Relaxed surfaces of TiGeAl2 (I4/mmm)

Miller indices refer to the conventional cell with roughly a = 3.8 Å, c = 16.9 Å. A slab's termination, or an adsorbate's site, needn't be the most stable one. Unless it was free, the lattice is the bulk crystal's, which may come from another functional.

A (114) slab (20 Al, 10 Ge and 10 Ti atoms), relaxed in r2SCAN:
40
Lattice="5.423 0 0 2.7115 10.0296 0 0 0 23.9385" pbc="T T F"
Ge 2.712 3.665 7.141
Al 4.078 6.296 7.143
Al 6.768 6.296 7.143
Ge 5.424 8.693 7.163
Al 1.345 1.276 7.382
Al 4.078 1.277 7.382
Ti 2.712 8.677 7.536
Ti 5.423 3.864 7.567
Al 1.366 4.869 9.605
Al 4.058 4.87 9.605
Ge 2.712 7.244 9.603
Ge 5.423 2.363 9.708
Ti 5.423 7.326 9.692
Al 4.078 9.87 9.676
Al 6.768 9.87 9.676
Ti 2.711 2.412 9.778
Ge 5.423 5.847 11.881
Ti 2.712 5.876 11.873
Al 1.356 3.432 11.969
Al 4.067 3.432 11.969
Al 4.064 8.447 11.969
Al 6.782 8.447 11.969
Ge 2.711 1.017 12.058
Ti 5.423 0.988 12.065
Ge 2.712 4.502 14.231
Ti 5.423 4.453 14.161
Ti 5.423 9.568 14.247
Al 1.346 1.995 14.334
Al 4.077 1.994 14.334
Al 4.078 7.024 14.263
Al 6.768 7.024 14.262
Ge 2.711 9.65 14.335
Ti 2.712 3 16.372
Ti 2.711 8.217 16.403
Al 4.056 5.588 16.557
Al 6.79 5.588 16.557
Al 1.366 0.569 16.796
Al 4.057 0.568 16.796
Ge 5.423 3.2 16.798
Ge 5.422 8.201 16.776

A (112) slab (40 Al, 20 Ge and 20 Ti atoms), relaxed in r2SCAN:
80
Lattice="5.423 0 0 0 17.7241 0 0 0 27.6073" pbc="T T F"
Al 1.366 4.226 7.539
Al 4.057 4.226 7.539
Ge 2.711 1.75 7.874
Ge 2.711 10.71 7.865
Ti 0 1.862 8.238
Ti 0 10.613 8.173
Al 1.379 8.326 8.383
Al 4.044 8.326 8.383
Al 1.364 17.22 8.432
Al 4.059 17.22 8.432
Ge 0 6.049 9.149
Ge 0 14.835 9.086
Ti 2.711 6.004 9.359
Ti 2.711 14.995 9.447
Al 1.369 12.477 9.666
Al 4.054 12.477 9.666
Al 1.359 3.519 10.062
Al 4.064 3.519 10.062
Ge 0 9.864 10.545
Ge 0 1.03 10.62
Ti 2.711 9.906 10.602
Ti 2.711 1.082 10.683
Al 1.353 7.571 11.152
Al 4.07 7.571 11.152
Al 1.345 16.467 11.19
Al 4.078 16.467 11.19
Ti 0 5.256 11.938
Ge 2.711 5.25 11.914
Ti 0 14.134 11.897
Ge 2.711 14.108 11.865
Al 1.352 11.649 12.371
Al 4.071 11.649 12.371
Al 1.355 2.742 12.628
Al 4.068 2.742 12.628
Ti 0 9.135 13.091
Ge 2.711 9.103 13.094
Ge 2.711 0.244 13.178
Ti 0 0.277 13.16
Al 1.356 6.788 13.804
Al 4.067 6.788 13.804
Al 1.356 15.65 13.804
Al 4.067 15.65 13.804
Ge 0 13.332 14.43
Ti 2.711 13.299 14.447
Ti 2.711 4.441 14.516
Ge 0 4.473 14.513
Al 1.357 10.834 14.979
Al 4.066 10.834 14.979
Al 1.359 1.927 15.236
Al 4.064 1.927 15.236
Ge 0 8.326 15.694
Ti 2.711 8.32 15.669
Ge 0 17.192 15.742
Ti 2.711 17.166 15.711
Al 1.367 14.833 16.417
Al 4.056 14.833 16.417
Al 1.358 6.005 16.455
Al 4.064 6.005 16.455
Ti 0 12.494 16.925
Ti 0 3.67 17.005
Ge 2.711 12.546 16.987
Ge 2.711 3.712 17.062
Al 1.353 10.057 17.545
Al 4.07 10.057 17.545
Al 1.342 1.099 17.941
Al 4.081 1.099 17.941
Ti 0 7.572 18.248
Ti 0 16.305 18.16
Ge 2.711 7.527 18.459
Ge 2.711 16.465 18.521
Al 1.332 5.25 19.224
Al 4.091 5.25 19.224
Al 1.348 14.08 19.175
Al 4.075 14.08 19.175
Ti 2.711 2.963 19.435
Ti 2.711 11.714 19.369
Ge 0 2.866 19.742
Ge 0 11.826 19.733
Al 1.346 9.35 20.068
Al 4.077 9.35 20.068

A (001) slab (8 Al, 4 Ge and 4 Ti atoms), relaxed in r2SCAN with the first 8 atoms held:
16
Lattice="3.8346 0 0 0 3.8346 0 0 0 29.571" pbc="T T F"
Al 1.917 0 11.569
Al 0 1.917 11.569
Ti 1.917 1.917 13.711
Ge 0 0 13.784
Al 1.917 0 15.787
Al 0 1.917 15.787
Ge 0 0 17.79
Ti 1.917 1.917 17.863
Al 1.917 0 7.224
Al 0 1.917 7.224
Ge 1.917 1.917 9.323
Ti 0 0 9.411
Al 1.917 0 20.072
Al 0 1.917 20.072
Ti 0 0 22.153
Ge 1.917 1.917 22.409

A (112) slab (20 Al, 10 Ge and 10 Ti atoms), relaxed in r2SCAN with the first 16 atoms held:
40
Lattice="5.423 0 0 0 8.8621 0 0 0 26.9944" pbc="T T F"
Al 1.356 7.618 11.222
Al 4.067 7.618 11.222
Ti 0 5.227 11.878
Ge 2.711 5.296 11.9
Al 1.356 2.772 12.513
Al 4.067 2.772 12.513
Ge 2.711 0.248 13.126
Ti 0 0.317 13.148
Al 1.356 6.788 13.804
Al 4.067 6.788 13.804
Ti 2.711 4.397 14.459
Ge 0 4.466 14.481
Al 1.356 1.942 15.094
Al 4.067 1.942 15.094
Ge 0 8.28 15.707
Ti 2.711 8.349 15.729
Al 1.367 4.292 7.47
Al 4.056 4.292 7.47
Ge 2.711 1.791 7.795
Ti 0 1.892 8.177
Al 1.365 8.389 8.409
Al 4.058 8.389 8.409
Ge 0 6.097 9.122
Ti 2.711 6.069 9.363
Al 1.361 3.549 9.978
Al 4.062 3.549 9.978
Ge 0 1.018 10.56
Ti 2.711 1.091 10.614
Al 1.379 5.986 16.43
Al 4.044 5.986 16.43
Ti 0 3.662 16.946
Ge 2.711 3.668 16.986
Al 1.343 1.133 17.836
Al 4.08 1.133 17.836
Ti 0 7.495 18.146
Ge 2.711 7.659 18.512
Al 1.332 5.271 19.171
Al 4.091 5.271 19.171
Ti 2.711 2.977 19.373
Ge 0 2.894 19.665

A (116) slab (48 Al, 24 Ge and 24 Ti atoms), relaxed in r2SCAN:
96
Lattice="5.423 0 0 0 23.4396 0 0 0 26.412" pbc="T T F"
Al 1.379 4.105 7.314
Al 4.044 4.105 7.314
Ge 2.711 6.471 7.672
Ge 2.711 18.254 7.813
Ti 0 6.473 8.047
Al 1.344 8.923 8.084
Al 4.079 8.923 8.084
Ti 0 18.189 8.098
Al 1.351 20.625 8.115
Al 4.072 20.625 8.115
Ge 0 11.255 8.517
Ge 0 22.952 8.535
Ti 2.711 11.155 8.908
Ti 2.711 22.888 8.916
Al 1.378 2 9.166
Al 4.045 2 9.166
Al 1.388 13.675 9.201
Al 4.035 13.675 9.201
Ge 0 15.87 9.36
Ge 0 4.524 9.792
Ti 2.711 16.272 9.84
Ti 2.711 4.548 9.896
Al 1.366 7.017 10.235
Al 4.057 7.017 10.235
Al 1.355 18.695 10.256
Al 4.068 18.695 10.256
Ge 2.711 9.356 10.678
Ge 2.711 21.05 10.684
Ti 0 9.4 10.756
Ti 0 21.119 10.752
Al 1.342 0.182 11.226
Al 4.081 0.182 11.226
Al 1.344 11.905 11.233
Al 4.079 11.905 11.233
Ge 2.711 2.648 11.754
Ti 0 2.702 11.76
Ti 0 14.427 11.762
Ge 2.711 14.396 11.762
Al 1.365 5.119 12.234
Al 4.058 5.119 12.234
Al 1.345 16.814 12.191
Al 4.078 16.814 12.191
Ge 0 7.501 12.645
Ti 2.711 7.552 12.631
Ti 2.711 19.258 12.645
Ge 0 19.221 12.665
Al 1.36 10.057 13.207
Al 4.063 10.057 13.207
Al 1.36 21.766 13.205
Al 4.063 21.766 13.205
Ge 0 12.602 13.747
Ti 2.711 0.832 13.781
Ge 0 0.883 13.767
Ti 2.711 12.565 13.767
Al 1.365 3.265 14.178
Al 4.058 3.265 14.178
Al 1.345 15.009 14.221
Al 4.078 15.009 14.221
Ge 2.711 17.427 14.65
Ti 0 5.681 14.652
Ge 2.711 5.736 14.658
Ti 0 17.396 14.65
Al 1.342 8.202 15.186
Al 4.081 8.202 15.186
Al 1.344 19.918 15.179
Al 4.079 19.918 15.179
Ti 0 10.705 15.66
Ge 2.711 10.773 15.728
Ti 0 22.424 15.656
Ge 2.711 22.468 15.734
Al 1.366 1.366 16.177
Al 4.057 1.366 16.177
Al 1.355 13.128 16.156
Al 4.068 13.128 16.156
Ti 2.711 3.836 16.516
Ge 0 3.859 16.62
Ti 2.711 15.551 16.572
Ge 0 15.953 17.052
Al 1.378 6.384 17.246
Al 4.045 6.384 17.246
Al 1.388 18.148 17.211
Al 4.035 18.148 17.211
Ti 2.711 8.935 17.496
Ti 2.711 20.669 17.504
Ge 0 8.872 17.877
Ge 0 20.568 17.895
Al 1.351 11.198 18.297
Al 4.072 11.198 18.297
Ti 0 13.635 18.314
Al 1.344 22.901 18.328
Al 4.079 22.901 18.328
Ti 0 1.911 18.365
Ge 2.711 13.569 18.599
Ge 2.711 1.912 18.74
Al 1.379 4.279 19.098
Al 4.044 4.279 19.098

A (116) slab (24 Al, 12 Ge and 12 Ti atoms), relaxed in r2SCAN with the first 19 atoms held:
48
Lattice="5.423 0 0 0 11.7198 0 0 0 25.9007" pbc="T T F"
Al 1.356 4.406 10.743
Al 4.067 4.406 10.743
Ti 0 6.889 11.254
Ge 2.711 6.942 11.304
Al 1.356 9.325 11.719
Al 4.067 9.325 11.719
Ge 0 11.708 12.133
Ti 2.711 0.04 12.183
Al 1.356 2.524 12.695
Al 4.067 2.524 12.695
Ti 2.711 5.007 13.206
Ge 0 5.06 13.256
Al 1.356 7.443 13.671
Al 4.067 7.443 13.671
Ge 2.711 9.826 14.085
Ti 0 9.878 14.135
Al 1.356 0.642 14.647
Al 4.067 0.642 14.647
Ti 0 3.125 15.158
Ge 2.711 10.737 7.327
Al 1.351 1.39 7.623
Al 4.072 1.39 7.623
Ti 0 10.673 7.61
Ge 0 3.739 8.015
Ti 2.711 3.639 8.42
Al 1.391 6.165 8.707
Al 4.032 6.165 8.707
Ge 0 8.356 8.868
Ti 2.711 8.752 9.345
Al 1.357 11.178 9.768
Al 4.066 11.178 9.768
Ge 2.711 1.817 10.192
Ti 0 1.874 10.239
Ge 2.711 3.208 15.214
Al 1.367 5.53 15.657
Al 4.056 5.53 15.657
Ti 2.711 7.987 16.001
Ge 0 8.039 16.109
Al 1.376 10.556 16.713
Al 4.047 10.556 16.713
Ti 2.711 1.382 16.986
Ge 0 1.314 17.353
Al 1.343 3.63 17.812
Al 4.08 3.63 17.812
Ti 0 6.081 17.853
Ge 2.711 6.085 18.235
Al 1.377 8.452 18.577
Al 4.046 8.452 18.577

A (118) slab (28 Al, 14 Ge and 14 Ti atoms), relaxed in r2SCAN:
56
Lattice="5.423 0 0 2.7115 13.7411 0 0 0 26.3011" pbc="T T F"
Ge 2.711 9.198 7.299
Ti 5.423 9.14 7.603
Al 4.069 11.519 7.948
Al 6.777 11.519 7.948
Al 1.345 4.629 8.1
Al 4.078 4.629 8.1
Ge 2.711 0.005 8.697
Ge 5.423 6.845 8.823
Ti 2.711 6.985 9.078
Ti 2.711 13.629 9.077
Al 1.333 2.358 9.695
Al 4.09 2.358 9.695
Al 4.061 9.317 9.8
Al 6.785 9.317 9.8
Ge 2.711 4.759 10.626
Ge 2.711 11.575 10.565
Ti 5.423 11.607 10.63
Ti 5.423 4.798 10.731
Al 1.369 0.268 11.465
Al 4.054 0.268 11.465
Al 4.069 7.135 11.463
Al 6.777 7.135 11.463
Ge 5.423 9.444 12.247
Ti 2.711 9.488 12.215
Ge 5.423 2.653 12.349
Ti 2.711 2.679 12.357
Al 1.356 5.01 13.151
Al 4.067 5.01 13.151
Al 4.067 11.881 13.151
Al 6.779 11.881 13.151
Ti 5.423 7.341 13.944
Ge 2.711 7.367 13.952
Ti 5.423 0.532 14.086
Ge 2.711 0.577 14.054
Al 1.358 2.886 14.838
Al 4.065 2.886 14.838
Al 4.08 9.753 14.837
Al 6.766 9.753 14.837
Ti 2.711 5.222 15.57
Ge 5.423 5.261 15.675
Ge 2.711 12.186 15.736
Ti 5.423 12.155 15.671
Al 1.349 0.704 16.501
Al 4.074 0.704 16.501
Al 4.045 7.662 16.606
Al 6.801 7.662 16.606
Ti 5.423 3.035 17.223
Ti 2.711 10.133 17.224
Ge 2.711 3.175 17.478
Ge 5.423 10.016 17.604
Al 1.366 5.392 18.201
Al 4.057 5.392 18.201
Al 4.069 12.242 18.353
Al 6.777 12.242 18.353
Ti 2.711 0.881 18.698
Ge 5.423 0.823 19.002

A (100) slab (24 Al, 12 Ge and 12 Ti atoms), relaxed in r2SCAN:
48
Lattice="3.8346 0 0 0 16.8741 0 0 0 24.2866" pbc="T T F"
Al 0 8.437 7.139
Al 0 0 7.242
Ge 1.917 2.021 7.249
Ge 1.917 14.853 7.249
Al 0 4.181 7.334
Al 0 12.693 7.334
Ti 1.917 6.363 7.541
Ti 1.917 10.511 7.541
Al 1.917 0 9.145
Al 1.917 4.126 9.219
Al 1.917 8.437 9.223
Al 1.917 12.748 9.219
Ti 0 2.01 9.333
Ge 0 6.396 9.27
Ge 0 10.478 9.27
Ti 0 14.865 9.333
Al 0 0 11.173
Ge 1.917 2.026 11.18
Al 0 4.229 11.173
Ti 1.917 6.414 11.201
Al 0 8.437 11.187
Ti 1.917 10.46 11.201
Al 0 12.646 11.173
Ge 1.917 14.848 11.18
Al 1.917 0 13.1
Ti 0 2.023 13.085
Al 1.917 4.209 13.114
Ge 0 6.411 13.107
Al 1.917 8.437 13.114
Ge 0 10.463 13.107
Al 1.917 12.666 13.114
Ti 0 14.851 13.085
Ge 1.917 2.041 15.017
Ti 1.917 6.427 14.954
Ti 1.917 10.447 14.954
Ge 1.917 14.833 15.017
Al 0 0 15.064
Al 0 4.311 15.067
Al 0 8.437 15.141
Al 0 12.563 15.067
Ti 0 2.074 16.746
Ti 0 14.8 16.746
Al 1.917 4.256 16.953
Ge 0 6.416 17.037
Al 1.917 8.437 17.044
Ge 0 10.458 17.037
Al 1.917 12.618 16.953
Al 1.917 0 17.148

A (118) slab (28 Al, 14 Ge and 14 Ti atoms), relaxed in r2SCAN:
56
Lattice="5.423 0 0 2.7115 13.7411 0 0 0 26.5215" pbc="T T F"
Ge 5.423 6.542 7.405
Ti 2.711 6.335 7.663
Al 1.346 2.032 8.012
Al 4.076 2.032 8.011
Al 4.037 8.77 8.32
Al 6.808 8.77 8.32
Ge 5.423 11.124 8.813
Ge 2.711 4.118 8.852
Ti 5.422 4.339 9.106
Ti 2.711 11.129 9.254
Al 4.053 13.549 9.646
Al 6.792 13.55 9.646
Al 1.356 6.664 10.012
Al 4.066 6.663 10.012
Ge 5.423 2.106 10.59
Ti 2.711 2.112 10.686
Ge 2.711 9.028 10.838
Ti 5.423 9.074 10.872
Al 4.075 11.446 11.502
Al 6.77 11.446 11.502
Al 1.365 4.54 11.622
Al 4.058 4.54 11.622
Ge 2.711 0.005 12.242
Ti 5.423 0.038 12.336
Ti 2.712 6.952 12.617
Ge 5.423 6.956 12.563
Al 1.355 2.42 13.261
Al 4.068 2.42 13.261
Al 4.067 9.291 13.261
Al 6.779 9.291 13.261
Ti 5.423 11.629 13.905
Ge 2.711 11.625 13.958
Ti 5.423 4.802 14.186
Ge 2.712 4.835 14.279
Al 1.365 0.3 14.899
Al 4.058 0.3 14.899
Al 4.059 7.136 15.02
Al 6.787 7.136 15.02
Ti 2.712 9.507 15.649
Ge 5.423 9.553 15.683
Ti 2.712 2.728 15.835
Ge 5.423 2.734 15.931
Al 4.068 11.918 16.509
Al 6.779 11.918 16.509
Al 1.342 5.032 16.876
Al 4.081 5.032 16.875
Ti 5.424 7.453 17.267
Ti 5.424 0.502 17.415
Ge 2.712 0.722 17.669
Ge 2.712 7.457 17.709
Al 4.098 9.812 18.202
Al 6.749 9.812 18.202
Al 1.347 2.808 18.51
Al 4.077 2.808 18.51
Ti 5.424 12.246 18.859
Ge 2.712 12.039 19.117

A (1 1 12) slab (36 Al, 18 Ge and 18 Ti atoms), relaxed in r2SCAN:
72
Lattice="5.423 0 0 2.7115 18.3266 0 0 0 24.8747" pbc="T T F"
Al 1.348 0.389 7.22
Al 4.073 0.388 7.22
Ge 5.424 4.838 7.389
Al 4.06 9.485 7.412
Al 6.788 9.479 7.414
Ge 5.423 14.132 7.398
Ti 2.713 4.686 7.621
Ti 2.712 13.999 7.691
Ge 2.711 2.293 8.424
Ge 2.712 11.536 8.504
Al 4.062 16.262 8.458
Al 6.783 16.262 8.458
Al 1.381 6.976 8.603
Al 4.041 6.977 8.602
Ti 5.423 2.46 8.699
Ti 5.423 11.647 8.774
Ge 5.422 0.019 9.785
Ge 5.423 9.154 9.899
Al 4.073 13.814 9.89
Al 6.775 13.814 9.891
Ti 5.422 18.307 9.87
Al 1.353 4.604 9.986
Al 4.073 4.605 9.985
Ti 2.713 9.206 10.048
Ge 5.424 15.948 11.044
Al 4.065 11.369 11.138
Al 6.782 11.369 11.138
Ti 2.713 15.947 11.088
Al 1.364 2.207 11.203
Al 4.055 2.208 11.201
Ge 2.712 6.781 11.25
Ti 5.424 6.815 11.28
Ge 2.712 13.524 12.327
Ti 5.424 13.553 12.261
Al 1.356 8.972 12.437
Al 4.067 8.972 12.437
Al 4.068 18.134 12.438
Al 6.778 18.136 12.437
Ge 5.422 4.42 12.548
Ti 2.711 4.391 12.614
Ti 2.711 11.129 13.595
Ge 5.422 11.163 13.624
Al 1.353 6.574 13.737
Al 4.069 6.575 13.737
Al 4.08 15.736 13.674
Al 6.77 15.737 13.672
Ge 2.711 1.996 13.831
Ti 5.422 1.996 13.787
Ti 5.421 8.738 14.827
Al 4.062 13.339 14.89
Al 6.782 13.34 14.889
Al 1.36 4.13 14.984
Al 4.062 4.13 14.984
Ge 2.711 8.79 14.975
Ti 5.424 17.964 15.005
Ge 2.712 17.924 15.089
Ti 2.711 6.297 16.1
Ti 2.712 15.484 16.176
Al 4.093 10.967 16.273
Al 6.753 10.968 16.272
Al 1.352 1.682 16.417
Al 4.072 1.681 16.417
Ge 5.423 6.408 16.371
Ge 5.424 15.651 16.451
Ti 5.423 3.945 17.183
Ti 5.422 13.258 17.254
Ge 2.711 3.812 17.477
Al 1.346 8.465 17.461
Al 4.074 8.459 17.463
Ge 2.711 13.106 17.486
Al 4.062 17.556 17.655
Al 6.786 17.555 17.655

A (1 1 10) slab (32 Al, 16 Ge and 16 Ti atoms), relaxed in r2SCAN with the first 24 atoms held:
64
Lattice="5.423 0 0 0 15.9684 0 0 0 25.7746" pbc="T T F"
Ge 2.711 9.974 10.813
Ti 0 10.012 10.875
Al 1.356 5.462 11.261
Al 4.067 5.462 11.261
Ti 2.711 0.913 11.648
Ge 0 0.951 11.71
Al 1.356 12.296 11.978
Al 4.067 12.296 11.978
Ge 0 7.672 12.246
Ti 2.711 7.71 12.307
Al 1.356 3.16 12.694
Al 4.067 3.16 12.694
Ti 0 14.579 13.081
Ge 2.711 14.617 13.142
Al 1.356 9.994 13.41
Al 4.067 9.994 13.41
Ti 0 5.408 13.74
Ge 2.711 5.37 13.678
Al 1.356 0.858 14.127
Al 4.067 0.858 14.127
Ti 2.711 12.277 14.513
Ge 0 12.315 14.575
Al 1.356 7.691 14.843
Al 4.067 7.691 14.843
Ge 2.711 7.884 7.322
Al 1.348 3.294 7.646
Al 4.075 3.294 7.646
Ti 0 7.812 7.622
Ge 2.711 14.591 7.932
Al 1.367 10.127 8.184
Al 4.056 10.127 8.184
Ti 0 14.473 8.171
Ge 0 5.414 8.592
Ti 2.711 5.539 8.869
Al 1.332 0.869 8.99
Al 4.091 0.869 8.99
Ge 0 12.167 9.197
Ti 2.711 12.261 9.421
Al 1.366 7.798 9.834
Al 4.057 7.798 9.834
Ge 2.711 3.165 10.167
Ti 0 3.215 10.279
Al 1.356 14.577 10.531
Al 4.067 14.577 10.531
Ti 2.711 3.103 15.1
Ge 0 3.155 15.223
Al 1.351 14.504 15.547
Al 4.072 14.504 15.547
Ti 0 10.053 15.949
Ge 2.711 10.042 16.034
Al 1.382 5.434 16.379
Al 4.041 5.434 16.379
Ti 0 0.779 16.521
Ge 2.711 0.903 16.788
Ti 2.711 7.779 17.24
Al 1.358 12.179 17.184
Al 4.065 12.179 17.184
Ge 0 7.684 17.605
Al 1.363 3.023 17.732
Al 4.06 3.023 17.732
Ti 2.711 14.481 17.769
Ge 0 14.383 18.058
Al 1.334 9.776 18.611
Al 4.089 9.776 18.611

A (301) slab (36 Al, 18 Ge and 18 Ti atoms), relaxed in r2SCAN with the first 28 atoms held:
72
Lattice="3.8346 0 0 -1.9173 25.3837 0 0 0 26.0197" pbc="T T F"
Al 1.917 21.032 10.855
Ge 0 23.241 11.022
Al 1.917 25.239 11.174
Ge 1.917 1.853 11.325
Al 0 4.062 11.492
Ti 1.917 6.198 11.654
Al 0 8.268 11.811
Ti 1.917 10.338 11.968
Al 0 12.475 12.13
Ge 1.917 14.684 12.297
Al 0 16.681 12.448
Ge 1.917 18.679 12.6
Al 0 20.888 12.767
Ti 1.917 23.024 12.929
Al 0 25.094 13.086
Ti 0 1.78 13.242
Al 1.917 3.917 13.404
Ge 0 6.126 13.571
Al 1.917 8.123 13.723
Ge 0 10.121 13.874
Al 1.917 12.33 14.041
Ti 0 14.466 14.203
Al 1.917 16.536 14.36
Ti 0 18.606 14.517
Al 1.917 20.743 14.679
Ge 0 22.952 14.846
Al 1.917 24.949 14.997
Ge 1.917 1.563 15.149
Al 0 0.158 7.289
Ge 1.917 2.098 7.47
Al 0 4.277 7.674
Al 0 8.579 7.785
Ti 1.917 6.468 8.019
Ti 1.917 10.623 8.335
Al 0 12.815 8.296
Ge 1.917 14.968 8.38
Al 0 17.005 8.524
Ge 1.917 19.038 8.705
Al 0 21.134 8.935
Al 0 25.339 9.117
Ti 1.917 23.34 9.23
Ti 0 2.019 9.532
Al 1.917 4.124 9.534
Ge 0 6.388 9.741
Al 1.917 8.422 9.862
Ge 0 10.456 10.052
Al 1.917 12.728 10.184
Ti 0 14.832 10.444
Al 1.917 16.85 10.423
Ti 0 18.847 10.762
Al 0 3.86 15.358
Ti 1.917 5.983 15.416
Ti 1.917 9.981 15.727
Al 0 7.969 15.754
Al 0 12.083 15.988
Ge 1.917 14.352 16.119
Al 0 16.381 16.304
Ge 1.917 18.418 16.433
Al 0 20.623 16.539
Ti 1.917 22.775 16.663
Ti 0 1.493 16.879
Al 1.917 3.672 17.236
Al 0 24.818 17.205
Ge 0 5.802 17.487
Al 1.917 7.821 17.655
Ge 0 9.853 17.8
Ti 0 14.192 17.84
Al 1.917 11.997 17.877
Ti 0 18.305 18.163
Al 1.917 16.214 18.398
Al 1.917 20.47 18.502
Ge 0 22.281 18.579

A (101) slab (24 Al, 12 Ge and 12 Ti atoms), relaxed in r2SCAN with the first 18 atoms held:
48
Lattice="7.6693 0 0 -1.9173 8.6522 0 0 0 25.9179" pbc="T T F"
Ge 0 5.424 11.089
Ge 3.835 5.424 11.089
Al 1.917 7.378 11.533
Al 5.752 7.378 11.533
Ge 1.917 0.679 11.977
Ge 5.752 0.679 11.977
Al 0 2.839 12.468
Al 3.835 2.839 12.468
Ti 1.917 4.929 12.943
Ti 5.752 4.929 12.943
Al 0 6.953 13.403
Al 3.835 6.953 13.403
Ti 0 0.325 13.863
Ti 3.835 0.325 13.863
Al 1.917 2.414 14.338
Al 5.752 2.414 14.338
Ge 0 4.574 14.829
Ge 3.835 4.574 14.829
Ge 0.006 6.316 7.387
Al 1.849 8.266 7.741
Al 5.826 8.266 7.736
Ge 1.922 1.513 8.149
Ge 5.757 1.524 8.063
Al -0.024 3.643 8.68
Al 3.856 3.632 8.695
Ti 1.901 5.772 9.323
Ti 5.768 5.79 9.338
Al 3.836 7.77 9.434
Al 0.001 7.843 9.628
Ti -0.023 1.108 10.192
Ti 3.861 1.116 10.187
Al 1.915 3.202 10.519
Al 5.753 3.212 10.546
Al 1.93 6.518 15.305
Al 5.738 6.527 15.326
Ge -0.005 8.512 15.715
Ge 3.839 8.525 15.721
Al 3.834 2.018 16.14
Al -0.002 2.132 16.351
Ti 5.719 4.145 16.574
Ti 1.947 4.153 16.577
Al -0.01 6.066 17.36
Ti 1.916 8.116 17.407
Ti 5.751 8.185 17.439
Al 3.846 6.09 17.457
Al 1.987 1.52 18.052
Al 5.68 1.512 18.051
Ge 3.835 3.416 18.377

A (101) slab (24 Al, 12 Ge and 12 Ti atoms), relaxed in r2SCAN:
48
Lattice="7.6693 0 0 -1.9173 8.6522 0 0 0 25.9179" pbc="T T F"
Al 5.753 0.051 7.352
Ti -0.118 2.016 8.072
Ti 3.947 2.005 8.081
Al 1.97 4.083 8.326
Al 5.706 4.141 8.363
Ge 0.004 6.064 8.648
Ge 3.831 6.197 8.647
Al 1.806 8.047 8.93
Al 5.865 8.047 8.922
Ge 1.913 1.398 9.554
Ge 5.754 1.455 9.752
Al 0.002 3.741 10.179
Al 3.831 3.709 10.218
Ti 1.915 5.799 10.7
Ti 5.753 5.808 10.717
Al 3.836 7.76 10.941
Al -0.001 7.737 10.991
Ti 0.026 1.104 11.562
Ti 3.807 1.097 11.556
Al 1.91 3.227 12.023
Al 5.76 3.242 12.036
Ge 0.004 5.407 12.543
Ge 3.832 5.421 12.524
Al 1.917 7.378 12.959
Al 5.752 7.378 12.959
Ge 1.92 0.682 13.394
Ge 5.748 0.696 13.375
Al -0.008 2.861 13.882
Al 3.842 2.876 13.895
Ti 1.944 5.006 14.362
Ti 5.726 4.999 14.356
Al 3.836 7.018 14.926
Al -0.001 6.995 14.977
Ti -0.001 0.295 15.201
Ti 3.837 0.304 15.218
Al 1.921 2.394 15.7
Al 5.75 2.362 15.739
Ge -0.002 4.648 16.166
Ge 3.839 4.705 16.364
Al 2.028 6.709 16.988
Al 5.639 6.708 16.996
Ge 5.748 0.039 17.269
Ge 0.003 8.558 17.271
Al 0.046 1.962 17.555
Al 3.782 2.02 17.592
Ti 1.805 4.098 17.837
Ti 5.87 4.087 17.846
Al -0.002 6.052 18.566
